Relaxed structures from a DFT study of P on Mo's site at the 1/2⟨111⟩ edge dislocation in Mo (Im-3m)

They can include metastable forms and reference structures, such as a clean host or a free molecule. Learned potentials proposed many of the starting structures, and made any amorphous part.

The defect in the dipole's cell (Mo608P), relaxed in PBEsol with the first 429 atoms held:
609
Lattice="39.4671 0 0 0.48 30.9928 -2.5555 0 0 7.6665" pbc="T T T"
Mo 0.737 15.525 -1.279
Mo 3.352 15.666 -1.283
Mo 16.553 15.688 -1.271
Mo 5.978 15.79 -1.285
Mo 13.926 15.808 -1.269
Mo 8.623 15.868 -1.281
Mo 11.278 15.875 -1.274
Mo 0.596 20.058 -1.292
Mo 3.249 20.169 -1.292
Mo 16.651 20.191 -1.264
Mo 5.921 20.255 -1.288
Mo 8.605 20.305 -1.281
Mo 11.294 20.31 -1.274
Mo 13.979 20.27 -1.267
Mo 39.84 24.508 -1.276
Mo 3.116 24.606 -1.279
Mo 16.776 24.633 -1.279
Mo 5.853 24.684 -1.278
Mo 8.585 24.732 -1.278
Mo 11.314 24.739 -1.277
Mo 14.043 24.704 -1.277
Mo 36.798 28.696 -1.271
Mo 39.632 28.833 -1.274
Mo 19.711 28.874 -1.284
Mo 2.982 28.958 -1.275
Mo 16.897 29.002 -1.282
Mo 5.782 29.067 -1.276
Mo 8.563 29.141 -1.276
Mo 14.105 29.103 -1.283
Mo 11.332 29.156 -1.281
Mo 7.921 9.15 -0.061
Mo 0.536 0.027 -0.001
Mo 17.433 0.123 -0.001
Mo 3.369 0.162 -0.002
Mo 6.193 0.287 -0.003
Mo 14.602 0.259 -0.001
Mo 8.998 0.365 -0.001
Mo 11.792 0.355 -0.001
Mo 26 4.092 0.002
Mo 28.751 4.053 -0.001
Mo 31.499 4.063 -0.003
Mo 34.255 4.121 -0.004
Mo 23.237 4.174 0.003
Mo 37.024 4.211 -0.005
Mo 0.342 4.321 -0.009
Mo 20.457 4.281 0.006
Mo 3.151 4.448 -0.015
Mo 17.654 4.41 0.012
Mo 6.005 4.602 -0.018
Mo 14.806 4.567 0.015
Mo 11.882 4.737 0
Mo 8.942 4.756 -0.001
Mo 26.061 8.509 -0.007
Mo 28.769 8.474 -0.003
Mo 31.477 8.481 0.001
Mo 34.185 8.527 0.005
Mo 23.36 8.578 -0.009
Mo 36.887 8.604 0.007
Mo 20.668 8.673 -0.008
Mo 39.581 8.703 0.005
Mo 2.783 8.817 0
Mo 17.996 8.785 -0.003
Mo 15.368 8.926 0.015
Mo 5.402 8.957 -0.021
Mo 10.372 9.237 0.008
Mo 36.768 13.08 0.011
Mo 20.845 13.179 -0.012
Mo 39.395 13.207 0.009
Mo 2.541 13.349 0.006
Mo 18.233 13.32 -0.008
Mo 5.145 13.5 0.004
Mo 15.631 13.474 -0.004
Mo 7.76 13.626 0.002
Mo 13.021 13.609 -0.001
Mo 10.391 13.67 0
Mo 39.271 17.75 -0.011
Mo 2.426 17.883 -0.013
Mo 5.066 17.995 -0.012
Mo 15.719 17.981 0.014
Mo 7.724 18.072 -0.007
Mo 10.396 18.096 0.002
Mo 13.065 18.064 0.01
Mo 39.064 22.264 -0.007
Mo 2.286 22.367 -0.008
Mo 15.813 22.448 0.007
Mo 4.986 22.452 -0.007
Mo 7.693 22.509 -0.004
Mo 10.401 22.529 0.001
Mo 13.109 22.507 0.004
Mo 38.8 26.642 0.008
Mo 2.124 26.756 0.004
Mo 4.898 26.854 0.002
Mo 7.657 26.924 0.001
Mo 10.407 26.95 0
Mo 13.156 26.926 -0.003
Mo 15.914 26.857 -0.004
Mo 35.763 30.797 -0.001
Mo 21.696 30.924 -0.001
Mo 38.594 30.931 -0.001
Mo 12.836 9.119 0.058
Mo 4.847 6.682 1.25
Mo 7.726 6.818 1.226
Mo 30.587 1.847 1.276
Mo 25.041 1.926 1.281
Mo 27.819 1.855 1.279
Mo 33.362 1.905 1.274
Mo 22.242 2.038 1.281
Mo 36.157 2.006 1.274
Mo 38.969 2.127 1.272
Mo 19.421 2.17 1.283
Mo 2.33 2.26 1.269
Mo 16.58 2.319 1.285
Mo 5.179 2.408 1.269
Mo 8.033 2.543 1.271
Mo 13.721 2.477 1.281
Mo 10.875 2.571 1.279
Mo 25.12 6.316 1.276
Mo 27.85 6.268 1.276
Mo 30.578 6.262 1.276
Mo 33.309 6.298 1.277
Mo 22.385 6.396 1.278
Mo 36.044 6.367 1.277
Mo 19.643 6.496 1.283
Mo 38.785 6.46 1.275
Mo 2.066 6.567 1.267
Mo 16.886 6.612 1.296
Mo 14.068 6.742 1.31
Mo 11.056 6.852 1.3
Mo 27.882 10.699 1.27
Mo 30.571 10.69 1.277
Mo 33.258 10.725 1.284
Mo 22.534 10.842 1.262
Mo 25.2 10.752 1.264
Mo 35.934 10.801 1.29
Mo 38.594 10.906 1.29
Mo 1.764 11.03 1.288
Mo 19.887 10.957 1.265
Mo 17.268 11.093 1.27
Mo 4.369 11.178 1.281
Mo 14.681 11.264 1.281
Mo 6.945 11.353 1.271
Mo 12.107 11.42 1.286
Mo 9.524 11.462 1.274
Mo 38.463 15.43 1.279
Mo 1.608 15.573 1.275
Mo 17.425 15.642 1.284
Mo 4.225 15.71 1.271
Mo 6.857 15.822 1.271
Mo 14.804 15.772 1.287
Mo 9.509 15.879 1.276
Mo 12.163 15.86 1.284
Mo 1.477 20.097 1.264
Mo 4.138 20.201 1.263
Mo 14.872 20.248 1.29
Mo 6.814 20.276 1.27
Mo 9.502 20.311 1.276
Mo 12.19 20.302 1.284
Mo 1.288 24.542 1.279
Mo 4.029 24.635 1.277
Mo 6.765 24.704 1.276
Mo 9.495 24.739 1.278
Mo 12.223 24.732 1.278
Mo 14.953 24.684 1.278
Mo 37.745 28.743 1.284
Mo 1.106 28.876 1.282
Mo 3.917 28.997 1.28
Mo 17.833 28.961 1.272
Mo 6.712 29.097 1.28
Mo 12.255 29.145 1.275
Mo 15.033 29.074 1.272
Mo 9.486 29.154 1.278
Mo 37.95 4.246 2.55
Mo 1.275 4.361 2.545
Mo 4.096 4.495 2.539
Mo 6.971 4.659 2.537
Mo 26.964 8.493 2.55
Mo 21.564 8.639 2.547
Mo 24.26 8.552 2.547
Mo 6.254 9.014 2.521
Mo 8.748 9.203 2.507
Mo 19.102 13.271 2.546
Mo 0.676 17.796 2.544
Mo 3.303 17.923 2.542
Mo 5.95 18.025 2.544
Mo 0.491 22.3 2.548
Mo 3.185 22.398 2.547
Mo 5.887 22.475 2.549
Mo 1.48 0.072 2.554
Mo 18.378 0.075 2.554
Mo 4.312 0.206 2.554
Mo 15.544 0.216 2.554
Mo 7.13 0.321 2.553
Mo 12.727 0.331 2.556
Mo 9.93 0.373 2.554
Mo 24.16 4.143 2.558
Mo 26.917 4.074 2.557
Mo 29.666 4.051 2.554
Mo 32.417 4.078 2.552
Mo 35.176 4.148 2.552
Mo 21.386 4.243 2.561
Mo 18.592 4.365 2.566
Mo 15.761 4.51 2.57
Mo 12.871 4.684 2.567
Mo 9.923 4.78 2.555
Mo 29.671 8.472 2.554
Mo 32.38 8.492 2.558
Mo 35.087 8.55 2.561
Mo 37.787 8.635 2.562
Mo 1.008 8.739 2.56
Mo 18.882 8.746 2.551
Mo 3.665 8.86 2.552
Mo 16.235 8.876 2.562
Mo 13.665 9.045 2.599
Mo 11.18 9.222 2.593
Mo 35.006 13.008 2.566
Mo 37.646 13.12 2.566
Mo 0.801 13.253 2.564
Mo 3.409 13.399 2.561
Mo 16.498 13.422 2.551
Mo 6.015 13.547 2.559
Mo 13.892 13.569 2.553
Mo 8.635 13.652 2.557
Mo 11.269 13.661 2.556
Mo 16.6 17.945 2.569
Mo 13.952 18.041 2.567
Mo 8.614 18.086 2.55
Mo 11.287 18.092 2.56
Mo 16.712 22.421 2.562
Mo 8.596 22.52 2.553
Mo 11.304 22.526 2.557
Mo 14.012 22.491 2.56
Mo 39.732 26.682 2.562
Mo 3.05 26.791 2.558
Mo 16.837 26.826 2.55
Mo 5.819 26.882 2.557
Mo 8.574 26.938 2.556
Mo 11.323 26.948 2.554
Mo 14.074 26.907 2.552
Mo 36.706 30.841 2.555
Mo 39.539 30.976 2.555
Mo 28.742 1.844 3.833
Mo 25.969 1.896 3.836
Mo 31.511 1.86 3.83
Mo 34.292 1.935 3.829
Mo 23.177 1.997 3.836
Mo 37.092 2.045 3.829
Mo 20.364 2.124 3.837
Mo 0.443 2.17 3.827
Mo 3.277 2.308 3.824
Mo 17.53 2.267 3.84
Mo 14.674 2.425 3.839
Mo 6.132 2.458 3.825
Mo 8.98 2.568 3.826
Mo 11.822 2.555 3.837
Mo 26.031 6.296 3.831
Mo 28.759 6.262 3.831
Mo 31.488 6.269 3.831
Mo 34.22 6.318 3.832
Mo 23.297 6.366 3.832
Mo 36.957 6.397 3.832
Mo 0.233 6.494 3.828
Mo 20.558 6.461 3.835
Mo 2.987 6.605 3.816
Mo 17.809 6.572 3.845
Mo 5.788 6.724 3.801
Mo 8.73 6.847 3.791
Mo 26.093 10.73 3.821
Mo 28.778 10.691 3.827
Mo 31.467 10.697 3.834
Mo 34.152 10.747 3.842
Mo 23.421 10.809 3.817
Mo 36.823 10.834 3.845
Mo 20.767 10.916 3.819
Mo 39.476 10.945 3.845
Mo 18.138 11.045 3.824
Mo 2.636 11.076 3.842
Mo 5.231 11.236 3.833
Mo 15.54 11.203 3.832
Mo 7.805 11.399 3.826
Mo 12.967 11.376 3.841
Mo 10.387 11.468 3.835
Mo 36.719 15.337 3.837
Mo 39.334 15.478 3.833
Mo 2.48 15.62 3.828
Mo 18.296 15.595 3.837
Mo 15.679 15.732 3.841
Mo 5.101 15.752 3.825
Mo 7.739 15.848 3.828
Mo 13.045 15.837 3.841
Mo 10.394 15.881 3.835
Mo 39.184 20.016 3.82
Mo 2.362 20.134 3.819
Mo 5.028 20.23 3.821
Mo 15.762 20.221 3.846
Mo 7.709 20.293 3.827
Mo 10.398 20.313 3.834
Mo 13.085 20.288 3.841
Mo 38.925 24.473 3.838
Mo 2.202 24.575 3.833
Mo 4.942 24.661 3.832
Mo 7.675 24.72 3.832
Mo 10.405 24.741 3.833
Mo 13.133 24.72 3.833
Mo 15.864 24.66 3.832
Mo 38.689 28.789 3.839
Mo 2.045 28.918 3.836
Mo 18.771 28.919 3.827
Mo 4.851 29.034 3.835
Mo 15.964 29.04 3.828
Mo 7.638 29.122 3.835
Mo 13.179 29.128 3.829
Mo 10.409 29.159 3.832
Mo 15.018 6.695 3.86
Mo 12.106 6.833 3.881
Mo 19.324 0.027 5.11
Mo 2.425 0.117 5.11
Mo 5.254 0.248 5.109
Mo 16.488 0.17 5.109
Mo 8.065 0.348 5.109
Mo 13.663 0.298 5.111
Mo 10.86 0.369 5.109
Mo 25.081 4.116 5.113
Mo 27.834 4.061 5.111
Mo 30.582 4.054 5.108
Mo 33.335 4.097 5.107
Mo 22.313 4.207 5.115
Mo 36.099 4.179 5.106
Mo 19.526 4.322 5.119
Mo 38.878 4.283 5.103
Mo 2.211 4.403 5.099
Mo 5.047 4.546 5.093
Mo 16.71 4.458 5.126
Mo 13.843 4.626 5.127
Mo 7.948 4.712 5.099
Mo 10.895 4.772 5.108
Mo 25.16 8.528 5.103
Mo 27.866 8.482 5.106
Mo 30.574 8.474 5.11
Mo 33.283 8.508 5.114
Mo 22.462 8.607 5.102
Mo 35.988 8.576 5.117
Mo 19.774 8.708 5.104
Mo 38.685 8.668 5.117
Mo 1.898 8.776 5.114
Mo 17.114 8.829 5.112
Mo 4.54 8.907 5.101
Mo 14.512 8.981 5.139
Mo 7.095 9.082 5.061
Mo 9.574 9.234 5.087
Mo 35.888 13.042 5.121
Mo 19.972 13.224 5.099
Mo 38.521 13.163 5.121
Mo 1.672 13.3 5.119
Mo 4.277 13.45 5.115
Mo 17.365 13.37 5.104
Mo 14.762 13.523 5.107
Mo 6.886 13.59 5.114
Mo 12.146 13.64 5.111
Mo 9.513 13.667 5.112
Mo 38.4 17.703 5.101
Mo 1.55 17.84 5.099
Mo 17.478 17.906 5.124
Mo 4.184 17.96 5.098
Mo 14.837 18.013 5.123
Mo 6.836 18.051 5.101
Mo 9.504 18.094 5.109
Mo 12.177 18.081 5.118
Mo 1.388 22.334 5.103
Mo 4.085 22.426 5.103
Mo 6.79 22.494 5.105
Mo 9.499 22.527 5.11
Mo 12.207 22.519 5.113
Mo 14.913 22.471 5.117
Mo 37.864 26.6 5.121
Mo 1.196 26.72 5.116
Mo 3.974 26.824 5.113
Mo 17.761 26.792 5.105
Mo 6.739 26.905 5.112
Mo 9.491 26.947 5.111
Mo 12.239 26.94 5.108
Mo 14.993 26.884 5.107
Mo 34.821 30.755 5.111
Mo 37.65 30.886 5.111
Mo 20.75 30.972 5.11
Mo 12.011 9.179 5.168
Mo 6.746 6.771 6.35
Mo 29.665 1.842 6.388
Mo 26.895 1.872 6.391
Mo 32.435 1.88 6.385
Mo 24.11 1.959 6.391
Mo 35.223 1.969 6.385
Mo 21.304 2.08 6.392
Mo 38.03 2.085 6.383
Mo 1.385 2.214 6.382
Mo 18.477 2.218 6.394
Mo 4.227 2.357 6.38
Mo 15.628 2.372 6.396
Mo 7.084 2.505 6.384
Mo 12.77 2.521 6.391
Mo 9.927 2.575 6.386
Mo 24.209 6.34 6.387
Mo 26.94 6.28 6.386
Mo 29.668 6.26 6.387
Mo 32.398 6.281 6.387
Mo 35.132 6.341 6.387
Mo 21.472 6.427 6.389
Mo 37.871 6.428 6.387
Mo 1.149 6.53 6.381
Mo 18.727 6.533 6.397
Mo 3.913 6.644 6.367
Mo 15.956 6.653 6.412
Mo 13.098 6.794 6.433
Mo 9.837 6.851 6.375
Mo 26.987 10.712 6.378
Mo 29.674 10.688 6.385
Mo 32.363 10.709 6.392
Mo 24.31 10.779 6.374
Mo 35.044 10.772 6.399
Mo 21.649 10.878 6.373
Mo 37.71 10.868 6.401
Mo 0.888 10.987 6.401
Mo 19.011 11 6.377
Mo 3.505 11.125 6.396
Mo 16.403 11.146 6.383
Mo 6.089 11.297 6.385
Mo 13.826 11.325 6.396
Mo 8.665 11.438 6.381
Mo 11.248 11.452 6.396
Mo 37.592 15.383 6.391
Mo 28.096 24.046 -1.404
Mo 19.164 15.546 -1.277
Mo 29.656 19.534 -1.256
Mo 27.086 19.613 -1.298
Mo 32.226 19.644 -1.268
Mo 24.515 19.779 -1.287
Mo 34.809 19.794 -1.278
Mo 37.423 19.933 -1.288
Mo 21.926 19.952 -1.276
Mo 19.303 20.085 -1.268
Mo 25.107 24.28 -1.306
Mo 22.284 24.423 -1.301
Mo 37.088 24.395 -1.264
Mo 19.523 24.541 -1.286
Mo 28.27 28.423 -1.285
Mo 31.106 28.44 -1.274
Mo 25.431 28.543 -1.286
Mo 33.956 28.558 -1.271
Mo 22.565 28.718 -1.286
Mo 31.394 24.151 -1.218
Mo 34.305 24.288 -1.244
Mo 26.375 21.901 -0.054
Mo 28.788 12.908 -0.005
Mo 31.46 12.921 0.005
Mo 23.47 13.049 -0.016
Mo 26.12 12.957 -0.012
Mo 34.122 12.982 0.009
Mo 28.798 17.333 0.001
Mo 26.172 17.421 -0.006
Mo 31.421 17.373 0
Mo 34.04 17.479 -0.004
Mo 23.564 17.562 0
Mo 36.652 17.614 -0.007
Mo 20.964 17.724 0.005
Mo 18.351 17.863 0.011
Mo 28.818 21.771 -0.033
Mo 33.764 22.014 0.027
Mo 23.833 22.112 -0.032
Mo 36.388 22.146 0.005
Mo 21.194 22.256 -0.004
Mo 18.509 22.363 0.006
Mo 30.182 26.22 -0.012
Mo 27.269 26.258 -0.023
Mo 33.129 26.362 0.014
Mo 24.357 26.46 -0.015
Mo 35.991 26.514 0.017
Mo 21.503 26.627 -0.014
Mo 18.694 26.756 -0.008
Mo 30.144 30.628 -0.002
Mo 27.352 30.658 -0.002
Mo 32.947 30.687 0.001
Mo 24.54 30.772 -0.002
Mo 31.251 21.822 0.09
Mo 26.076 24.218 1.243
Mo 27.908 15.144 1.273
Mo 30.565 15.125 1.278
Mo 25.263 15.216 1.269
Mo 33.212 15.194 1.284
Mo 35.841 15.302 1.282
Mo 22.643 15.351 1.269
Mo 20.034 15.497 1.276
Mo 27.942 19.553 1.275
Mo 30.517 19.559 1.304
Mo 25.363 19.699 1.262
Mo 33.093 19.68 1.29
Mo 35.678 19.842 1.275
Mo 22.791 19.896 1.276
Mo 20.18 20.042 1.285
Mo 38.299 19.976 1.266
Mo 17.538 20.159 1.291
Mo 29.225 24.138 1.27
Mo 32.395 24.201 1.318
Mo 35.238 24.321 1.306
Mo 23.217 24.379 1.251
Mo 38.009 24.433 1.286
Mo 20.441 24.504 1.266
Mo 17.693 24.605 1.274
Mo 29.212 28.421 1.275
Mo 26.381 28.496 1.271
Mo 32.05 28.471 1.277
Mo 34.906 28.605 1.285
Mo 23.52 28.66 1.269
Mo 20.665 28.823 1.271
Mo 27.009 12.933 2.546
Mo 24.352 13.016 2.54
Mo 21.717 13.132 2.541
Mo 37.522 17.661 2.547
Mo 27.17 21.814 2.492
Mo 24.68 22.047 2.514
Mo 22.076 22.212 2.549
Mo 31.189 26.271 2.549
Mo 25.334 26.385 2.539
Mo 22.451 26.574 2.541
Mo 19.627 26.716 2.546
Mo 29.679 12.908 2.554
Mo 32.35 12.933 2.562
Mo 29.671 17.339 2.562
Mo 27.047 17.373 2.552
Mo 32.299 17.398 2.556
Mo 24.44 17.521 2.557
Mo 34.913 17.522 2.554
Mo 21.834 17.672 2.56
Mo 19.224 17.819 2.565
Mo 29.589 21.777 2.593
Mo 32.067 21.894 2.637
Mo 34.625 22.06 2.579
Mo 37.275 22.186 2.554
Mo 19.408 22.33 2.559
Mo 28.253 26.223 2.553
Mo 34.092 26.418 2.572
Mo 36.932 26.557 2.568
Mo 28.286 30.639 2.555
Mo 31.077 30.639 2.555
Mo 25.482 30.726 2.553
Mo 33.884 30.722 2.556
Mo 22.652 30.866 2.555
Mo 28.795 15.125 3.83
Mo 31.447 15.147 3.837
Mo 26.144 15.185 3.824
Mo 34.091 15.225 3.84
Mo 23.514 15.303 3.824
Mo 20.902 15.448 3.829
Mo 26.23 19.651 3.82
Mo 33.947 19.743 3.843
Mo 23.655 19.842 3.831
Mo 36.549 19.888 3.827
Mo 21.057 19.999 3.84
Mo 18.42 20.122 3.845
Mo 27.095 24.124 3.798
Mo 30.446 24.155 3.843
Mo 24.163 24.32 3.803
Mo 21.363 24.465 3.819
Mo 18.606 24.575 3.828
Mo 30.16 28.421 3.836
Mo 27.325 28.455 3.825
Mo 33.005 28.512 3.837
Mo 24.476 28.601 3.825
Mo 35.857 28.653 3.84
Mo 21.614 28.771 3.826
Mo 28.796 19.552 3.852
Mo 31.37 19.601 3.854
Mo 33.362 24.245 3.875
Mo 36.168 24.358 3.852
P 27.958 21.719 5.033
Mo 27.898 12.919 5.104
Mo 30.571 12.91 5.112
Mo 25.234 12.983 5.097
Mo 33.236 12.957 5.119
Mo 22.593 13.092 5.095
Mo 30.551 17.344 5.109
Mo 27.92 17.35 5.112
Mo 33.172 17.437 5.11
Mo 25.299 17.459 5.111
Mo 22.699 17.621 5.112
Mo 35.784 17.568 5.107
Mo 20.095 17.773 5.119
Mo 25.589 21.995 5.056
Mo 35.498 22.107 5.121
Mo 22.959 22.164 5.098
Mo 38.162 22.224 5.108
Mo 20.298 22.293 5.112
Mo 17.615 22.394 5.116
Mo 29.225 26.206 5.098
Mo 26.292 26.321 5.091
Mo 32.166 26.315 5.131
Mo 23.402 26.518 5.095
Mo 35.044 26.468 5.127
Mo 20.56 26.675 5.099
Mo 29.214 30.627 5.11
Mo 26.419 30.689 5.109
Mo 32.01 30.657 5.111
Mo 23.598 30.816 5.11
Mo 30.318 21.823 5.175
Mo 32.892 21.965 5.163
Mo 29.679 15.123 6.389
Mo 27.025 15.157 6.381
Mo 32.331 15.167 6.393
Mo 24.391 15.263 6.379
Mo 34.967 15.262 6.394
Mo 21.771 15.397 6.382
